Tetragonal SrCoZn6 from first principles

This crystal was derived from SrCoAl6 (P4/mmm; itself a constructed crystal) by replacing Al by Zn.

Method
r2SCAN: meta-GGA DFT, gave the structure
HSE06: hybrid DFT, relaxed for itself
PBEsol: plane-wave DFT, relaxed for itself

Computing times, on virtual CPUs of a shared AMD EPYC server
Method | k-points | One run
r2SCAN | 10×10×5 | 1.8 min on 2 CPUs
PBEsol | 10×10×5 | 1.7 min on 1 CPU
r2SCAN+rVV10 | 10×10×5 | 2 min on 1 CPU
HSE06 | 8×8×4 | 3.7 min on 8 CPUs
One run is the wall time to compute the 8-atom cell from scratch, at fixed geometry with those k-points, plus any analysis of its bands, orbitals and charges, which differs between methods.

r2SCAN tends to overstate a metal's moments. HSE06 tends to make a metal's bands too wide and its moments too large, so a GGA is often nearer to measurement. The density of states is a broadened average over interpolated bands, and can be 20% or more from the value at the Fermi level itself. Bulk SrCoZn6 was computed with parallel spins. At its relaxed geometry under PBEsol, the lower of two antiparallel starts ends within 15 meV per magnetic atom, so the true order is left open. That test may not hold for r2SCAN, which finds much larger moments.

Structure
The crystal is tetragonal (P4/mmm). Its primitive cell in extended XYZ format, in Å:
8
Lattice="4.255 0 0 0 4.255 0 0 0 8.0178" pbc="T T T"
Zn 2.127 2.127 1.282
Zn 2.127 2.127 6.736
Zn 0 2.127 2.724
Zn 0 2.127 5.294
Zn 2.127 0 2.724
Zn 2.127 0 5.294
Co 0 0 4.009
Sr 0 0 0

Properties
Formation energy (eV/atom): r2SCAN gives −0.044, HSE06 gives −0.069, PBEsol gives −0.021
Spin moment per atom (μB): r2SCAN gives 0.19, HSE06 gives 0.22, PBEsol gives 0.09
Volume per atom (Å³): r2SCAN gives 18.15, HSE06 gives 19.33, PBEsol gives 17.42
Bulk modulus (GPa): PBEsol gives 69
Density of states at E_F (states/eV per atom): r2SCAN gives 0.46, HSE06 gives 0.42, PBEsol gives 0.69

It has no band gap in r2SCAN, and the states at the Fermi level are mainly Zn p and Co d. It has none in HSE06 either.

Stability
At 0 K, PBEsol finds no imaginary vibration at the zone centre, though the machine-learned potential PET-OMat-S finds it unstable, with imaginary vibration in a supercell of 32 atoms (down to 40i cm⁻¹).